Relaxed point defects in NiPdSi2 (P21/m)

Each is one defect in a periodic cell, named by the atoms that it adds and removes. Nearby atoms may have rearranged, and its site needn't be the most stable one. Unless it was free, the lattice is the bulk crystal's, which may come from another functional.

One interstitial He atom (HeNi12Pd12Si24), relaxed in r2SCAN with the lattice free:
49
Lattice="5.3171 -3.4345 5.8703 -10.7538 -0.0006 0.0019 -0.0006 -10.2874 0.01" pbc="T T T"
Si -6.159 -4.273 0.347
Si -6.256 -0.839 0.43
Si -6.245 -7.738 0.453
Si -0.871 -7.713 0.479
Si -0.864 -4.302 0.504
Si -0.884 -0.849 0.473
Pd -8.069 -9.437 1.148
Pd -2.69 -9.424 1.145
Pd -2.698 -2.589 1.137
Pd -8.088 -2.51 1.144
Pd -8.071 -6.067 1.162
Pd -2.7 -5.996 1.183
Ni -5.355 -9.433 1.815
Ni 0.006 -9.423 1.833
Ni -5.352 -6.074 1.803
Ni 0.003 -6.026 1.847
Ni -5.353 -2.488 1.775
Ni -0.008 -2.55 1.819
He -6.909 -4.289 2.353
Si 1.486 -4.28 2.435
Si -3.799 -11.138 2.472
Si 1.551 -11.136 2.485
Si -3.805 -7.729 2.495
Si 1.579 -7.732 2.489
Si -3.899 -4.279 2.456
Si -7.008 -9.437 3.378
Si -1.637 -9.437 3.401
Si -1.645 -6.006 3.408
Si -1.651 -2.577 3.376
Si -6.967 -2.453 3.449
Si -6.967 -6.131 3.473
Ni -0.092 -11.162 4.043
Ni -0.08 -7.722 4.017
Ni -0.104 -4.28 4.032
Ni -5.437 -11.086 4.067
Ni -5.432 -7.791 4.089
Ni -5.447 -4.302 4.136
Pd -2.757 -11.162 4.714
Pd 2.607 -11.094 4.745
Pd 2.616 -7.781 4.75
Pd -2.752 -7.722 4.743
Pd -2.773 -4.275 4.696
Pd 2.628 -4.284 4.691
Si 0.804 -12.87 5.39
Si -4.593 -12.843 5.412
Si 0.783 -9.459 5.402
Si -4.587 -6.028 5.415
Si 0.818 -5.972 5.358
Si -4.561 -9.443 5.463

One interstitial B atom (BNi16Pd16Si32), relaxed in r2SCAN with the lattice free:
65
Lattice="-5.2915 -6.8906 -5.8718 5.2915 -6.8906 5.8718 -5.397 6.8906 5.8618" pbc="T T T"
Ni -5.225 -6.064 -4.046
Si -3.687 -7.749 -3.367
Si -3.69 -4.32 -3.386
Ni -5.32 -4.399 -1.769
Pd -2.636 -7.749 -1.119
Pd -2.656 -4.289 -1.13
Si -4.452 -6.061 -0.4
Si -4.501 -2.659 -0.426
Si -0.815 -11.299 0.41
Si -0.815 -4.199 0.41
Si -0.771 -7.749 0.477
Si -6.182 -4.359 0.522
Si -6.135 -0.859 0.526
Si -0.823 -0.859 0.467
Pd -2.623 -9.432 1.185
Pd -2.623 -6.067 1.185
Pd -7.944 -2.571 1.161
Pd -2.654 -2.553 1.169
Pd -2.654 0.835 1.169
Pd -7.944 0.854 1.161
Ni 0.062 -9.676 1.706
Ni 0.062 -5.822 1.706
Ni -5.292 -2.624 1.848
Ni 0.066 -2.544 1.826
Ni -5.292 0.907 1.848
Ni -5.286 -6.044 1.872
Si -3.75 -7.749 2.523
Si -3.729 -4.317 2.487
Si 1.601 -4.288 2.486
Si -3.795 -0.859 2.487
Si -3.729 2.599 2.487
Si 1.313 -7.749 2.56
Ni -0.956 -7.749 2.818
Si -1.557 -9.74 3.422
Si -1.557 -5.759 3.422
Si -6.926 -2.592 3.422
Si -1.57 -2.535 3.409
Si -1.57 0.817 3.409
Si -6.926 0.874 3.422
Ni -5.394 -4.337 4.015
Ni -5.394 2.619 4.015
Ni -0.028 -4.209 4.103
Ni -5.392 -0.859 4.081
Ni -0.032 -0.859 4.093
B 0.266 -7.749 4.55
Pd -2.718 -7.749 4.739
Pd 2.619 -7.749 4.715
Pd 2.636 -4.319 4.741
Pd -2.716 -0.859 4.736
Pd -2.72 -4.219 4.788
Pd -2.72 2.501 4.788
Si -4.482 -6.043 5.399
Si 0.791 -5.949 5.446
Si -4.538 -2.612 5.39
Si -4.538 0.894 5.39
Si -4.482 4.325 5.399
Si 0.84 -2.547 5.472
Si -0.89 -4.249 6.394
Si -0.883 -0.859 6.379
Pd -2.713 -2.502 7.087
Pd -2.713 0.785 7.087
Ni 0.005 -2.564 7.744
Si -1.649 -2.573 9.29
Si -1.649 0.856 9.29
Ni -0.111 -0.859 9.939

One interstitial N atom (NNi16Pd16Si32), relaxed in r2SCAN with the lattice free:
65
Lattice="-5.4053 -6.6365 -5.9834 5.4054 -6.6365 5.9833 -5.5078 6.6364 5.9684" pbc="T T T"
Ni -5.405 -5.756 -4.156
Si -3.784 -7.399 -3.524
Si -3.852 -4.126 -3.374
Ni -5.49 -4.218 -1.807
Pd -2.734 -7.448 -1.225
Pd -2.754 -4.157 -1.151
Si -4.609 -2.49 -0.45
Si -4.619 -5.894 -0.422
Si -0.908 -10.771 0.422
Si -0.908 -7.483 0.422
Si -6.319 -4.206 0.493
Si -0.9 -4.163 0.464
Si -6.319 -0.775 0.493
Si -0.9 -0.818 0.464
Pd -2.752 -5.858 1.149
Pd -2.752 0.877 1.149
Pd -2.65 -9.127 1.232
Pd -8.176 -2.491 1.172
Pd -2.743 -2.491 1.166
Pd -8.174 0.949 1.152
Ni -5.452 -5.96 1.831
Ni 0.001 -5.862 1.827
Ni -5.447 -2.491 1.821
Ni 0.032 -2.491 1.818
Ni -5.452 0.979 1.831
Ni -0.039 -9.127 1.859
Si -3.931 -4.185 2.491
Si 1.622 -4.219 2.459
Si -3.931 -0.796 2.491
Si -3.797 -7.456 2.646
Si 1.554 -7.492 2.61
Si -3.797 2.475 2.646
Si -1.702 -5.827 3.379
Si -7.071 -2.491 3.39
Si -1.619 -2.491 3.363
Si -1.702 0.846 3.379
Si -7.101 0.891 3.394
Si -1.611 -9.127 3.498
Ni -0.066 -4.265 3.944
Ni -0.066 -0.716 3.944
Ni -5.545 -4.184 4.102
Ni -5.545 -0.797 4.102
Ni -0.084 -7.4 4.177
Ni -5.516 2.479 4.197
Pd -2.798 -4.109 4.734
Pd -2.798 -0.872 4.734
Pd 2.652 -7.46 4.832
Pd 2.671 -4.17 4.759
Pd -2.758 -7.437 4.863
Pd -2.758 2.456 4.863
Si 0.973 -2.491 5.034
Si -4.631 -5.778 5.541
Si -4.677 -2.491 5.454
Si -4.631 0.797 5.541
Si -4.605 4.146 5.538
Si 0.787 -5.724 5.561
Si -0.974 -4.063 6.312
Si -0.974 -0.918 6.312
N -0.159 -2.491 6.361
Pd -2.769 0.706 7.135
Pd -2.971 -2.491 7.164
Ni 0.16 -2.491 8.263
Si -1.757 -2.491 9.402
Si -1.695 0.765 9.377
Ni -0.11 -0.824 10.18

One interstitial Mg atom (MgNi16Pd16Si32), relaxed in r2SCAN with the lattice free:
65
Lattice="-5.3034 -6.8863 -5.9399 5.3026 -6.8917 5.9468 -5.4186 6.8856 5.9392" pbc="T T T"
Ni -5.332 -5.919 -4.104
Si -3.764 -7.705 -3.523
Si -3.761 -4.256 -3.469
Ni -5.431 -4.161 -1.956
Pd -2.748 -7.71 -1.225
Pd -2.699 -4.221 -1.226
Si -4.466 -5.859 -0.661
Si -4.504 -2.571 -0.513
Si -6.289 -4.295 0.32
Si -6.275 -0.959 0.384
Si -0.951 -11.121 0.472
Si -0.972 -7.759 0.473
Si -0.884 -4.311 0.502
Si -0.881 -0.767 0.483
Pd -2.741 -9.454 1.113
Pd -2.72 -5.936 1.095
Pd -8.103 -2.582 1.12
Pd -2.687 -2.532 1.138
Pd -2.721 0.803 1.106
Pd -8.084 0.91 1.136
Ni -0.022 -9.425 1.831
Ni -5.4 -2.685 1.777
Ni -0.037 -2.522 1.792
Ni -5.409 0.651 1.779
Ni -0.051 -6.065 1.855
Ni -5.35 -5.636 1.888
Si 1.579 -7.722 2.439
Si -3.966 -7.377 2.511
Si 1.462 -4.258 2.489
Si -3.746 -4.175 2.546
Si -3.887 -0.935 2.48
Si -3.934 2.287 2.505
Si -1.734 -9.439 3.356
Si -1.696 -6.051 3.398
Si -7.071 -2.578 3.378
Si -6.978 0.871 3.408
Si -1.662 0.904 3.414
Si -1.576 -2.524 3.461
Ni -0.089 -0.729 3.916
Ni -0.104 -7.816 4.018
Ni -0.136 -4.402 4.043
Ni -5.475 -4.158 4.131
Ni -5.523 -0.958 4.107
Ni -5.507 2.455 4.248
Pd 2.598 -7.757 4.706
Pd 2.542 -4.278 4.745
Pd -2.855 -0.841 4.688
Pd -2.805 2.595 4.725
Pd -2.792 -7.732 4.758
Pd -2.768 -4.248 4.761
Si 0.762 -2.513 5.114
Si 0.806 -6.139 5.375
Si -4.625 -5.865 5.529
Si -4.558 -2.538 5.544
Si -4.648 0.768 5.507
Si -4.674 4.348 5.513
Si -0.923 -4.623 6.256
Mg -0.95 -0.579 6.37
Pd -2.853 0.987 7.099
Pd -2.7 -2.58 7.155
Si -0.102 -2.769 7.313
Ni 1.035 -2.543 9.212
Si -1.711 0.942 9.329
Si -1.456 -2.532 9.395
Ni -0.208 -0.618 10.178

One interstitial F atom (FNi16Pd16Si32), relaxed in r2SCAN with the lattice free:
65
Lattice="-5.4052 -6.6408 -6.0147 5.4052 -6.6408 6.0147 -5.5128 6.6407 6.0047" pbc="T T T"
Ni -5.367 -5.735 -4.156
Si -3.846 -7.473 -3.434
Si -3.794 -4.09 -3.423
Ni -5.456 -4.068 -1.822
Pd -2.722 -7.473 -1.207
Pd -2.773 -4.011 -1.19
Si -4.545 -5.784 -0.478
Si -4.613 -2.499 -0.247
Si -0.901 -10.931 0.286
Si -0.901 -4.014 0.286
Si -0.896 -7.473 0.447
Si -6.331 -4.166 0.477
Si -0.816 -0.832 0.587
Si -6.392 -0.832 0.737
Pd -2.707 -9.119 1.148
Pd -2.707 -5.826 1.148
Pd -8.184 -2.499 1.238
Pd -8.184 0.835 1.238
Pd -2.719 -2.477 1.258
Pd -2.719 0.813 1.258
Ni -0.042 -9.389 1.644
Ni -0.042 -5.556 1.644
Si 1.187 -7.473 1.795
Ni -5.391 -5.85 1.822
Ni 0.038 -2.57 1.858
Ni -5.438 -2.584 1.991
Ni -5.438 0.92 1.991
Si -3.791 -7.473 2.545
Si -3.789 -4.213 2.589
Si 1.611 -4.215 2.592
Si -3.914 -0.832 2.594
Si -3.789 2.549 2.589
Si -1.553 -9.091 3.407
F 1.26 -7.473 3.439
Si -1.553 -5.855 3.407
Si -7.119 -2.568 3.503
Si -1.579 -2.531 3.486
Si -7.119 0.905 3.503
Si -1.579 0.867 3.486
Ni -5.517 -4.292 4.063
Ni -5.517 2.628 4.063
Ni -0.051 -4.237 4.193
Ni -5.536 -0.832 4.181
Ni -0.056 -0.832 4.173
Ni -0.294 -7.473 4.682
Pd -2.831 -7.473 4.831
Pd 2.633 -4.293 4.825
Pd -2.747 -4.207 4.83
Pd -2.773 -0.832 4.797
Pd -2.747 2.543 4.83
Pd 2.959 -7.473 4.969
Si -4.638 -2.59 5.436
Si -4.638 0.926 5.436
Si 0.86 -2.521 5.537
Si -4.578 -5.852 5.56
Si -4.578 4.188 5.56
Si 0.793 -5.806 5.767
Si -0.907 -0.832 6.414
Si -0.925 -4.139 6.491
Pd -2.768 -2.488 7.129
Pd -2.768 0.824 7.129
Ni 0.014 -2.454 7.837
Si -1.67 -2.421 9.373
Si -1.67 0.757 9.373
Ni -0.03 -0.832 10.108

One interstitial O atom (Ni16OPd16Si32), relaxed in r2SCAN with the lattice free:
65
Lattice="-5.3915 -6.6145 -5.9716 5.4052 -6.6505 5.9991 -5.5158 6.6255 5.9641" pbc="T T T"
Ni -5.394 -5.723 -4.159
Si -3.795 -7.386 -3.51
Si -3.817 -4.117 -3.375
Ni -5.47 -4.189 -1.804
Pd -2.723 -7.446 -1.208
Pd -2.754 -4.168 -1.132
Si -4.605 -5.865 -0.4
Si -4.603 -2.467 -0.432
Si -0.885 -10.76 0.424
Si -0.901 -7.494 0.456
Si -6.304 -4.183 0.512
Si -0.908 -4.18 0.492
Si -0.892 -0.822 0.46
Si -6.321 -0.743 0.508
Pd -8.195 0.902 1.14
Pd -2.74 0.87 1.141
Pd -2.63 -9.133 1.246
Pd -2.753 -5.883 1.182
Pd -8.175 -2.478 1.193
Pd -2.742 -2.473 1.179
Ni -5.435 -2.469 1.836
Ni 0.02 -2.495 1.823
Ni -5.453 1.063 1.837
Ni 0.017 -9.143 1.883
Ni -5.44 -5.948 1.852
Ni -0.006 -5.873 1.865
Si -3.911 -4.179 2.511
Si 1.604 -4.216 2.474
Si -3.947 -0.769 2.496
Si -3.856 -7.54 2.639
Si 1.566 -7.488 2.631
Si -3.752 2.465 2.664
Si -1.727 -5.85 3.405
Si -7.058 -2.483 3.402
Si -1.616 -2.492 3.377
Si -7.118 0.871 3.391
Si -1.713 0.865 3.371
Si -1.59 -9.127 3.504
Ni -0.088 -0.671 3.937
Ni -0.082 -4.298 3.969
Ni -5.528 -4.155 4.118
Ni -5.534 -0.794 4.132
Ni -0.078 -7.396 4.203
Ni -5.517 2.4 4.239
Pd -2.792 -0.867 4.745
Pd 2.652 -7.466 4.85
Pd 2.666 -4.164 4.77
Pd -2.777 -4.103 4.768
Pd -2.765 -7.472 4.864
Si 0.944 -2.484 4.867
Pd -2.752 2.462 4.873
Si -4.633 -5.792 5.527
Si -4.653 -2.484 5.495
Si -4.624 4.116 5.531
Si 0.784 -5.714 5.591
Si -4.632 0.773 5.585
O -0.103 -2.425 6.253
Si -0.982 -0.867 6.317
Si -0.993 -4.031 6.399
Pd -2.883 -2.487 7.174
Pd -2.778 0.717 7.152
Ni 0.082 -2.688 8.32
Si -1.785 -2.531 9.45
Si -1.686 0.76 9.401
Ni -0.136 -0.877 10.176
